Relaxed crystal structures

LiPdF2 (R-3m), relaxed in r2SCAN:
{"group": "R-3m", "cell": {"a": 2.827, "c": 18.365}, "sites": [["Li", "3a", 0, 0, 0], ["Pd", "3b", 0, 0, 0.5], ["F", "6c", 0, 0, 0.3919]]}

Li2PdH (R-3m), relaxed in r2SCAN:
{"group": "R-3m", "cell": {"a": 2.768, "c": 19.586}, "sites": [["H", "3a", 0, 0, 0], ["Pd", "3b", 0, 0, 0.5], ["Li", "6c", 0, 0, 0.2738]]}

Li2PtH (R-3m), relaxed in r2SCAN:
{"group": "R-3m", "cell": {"a": 2.743, "c": 19.685}, "sites": [["H", "3a", 0, 0, 0], ["Pt", "3b", 0, 0, 0.5], ["Li", "6c", 0, 0, 0.2741]]}

Li2PdF (R-3m), relaxed in r2SCAN:
{"group": "R-3m", "cell": {"a": 2.773, "c": 19.683}, "sites": [["F", "3a", 0, 0, 0], ["Pd", "3b", 0, 0, 0.5], ["Li", "6c", 0, 0, 0.2742]]}

LiNiH2 (R-3m), relaxed in r2SCAN:
{"group": "R-3m", "cell": {"a": 2.659, "c": 14.563}, "sites": [["Li", "3a", 0, 0, 0], ["Ni", "3b", 0, 0, 0.5], ["H", "6c", 0, 0, 0.3972]]}

Li2CuH (R-3m), relaxed in r2SCAN:
{"group": "R-3m", "cell": {"a": 2.626, "c": 20.156}, "sites": [["H", "3a", 0, 0, 0], ["Cu", "3b", 0, 0, 0.5], ["Li", "6c", 0, 0, 0.2752]]}
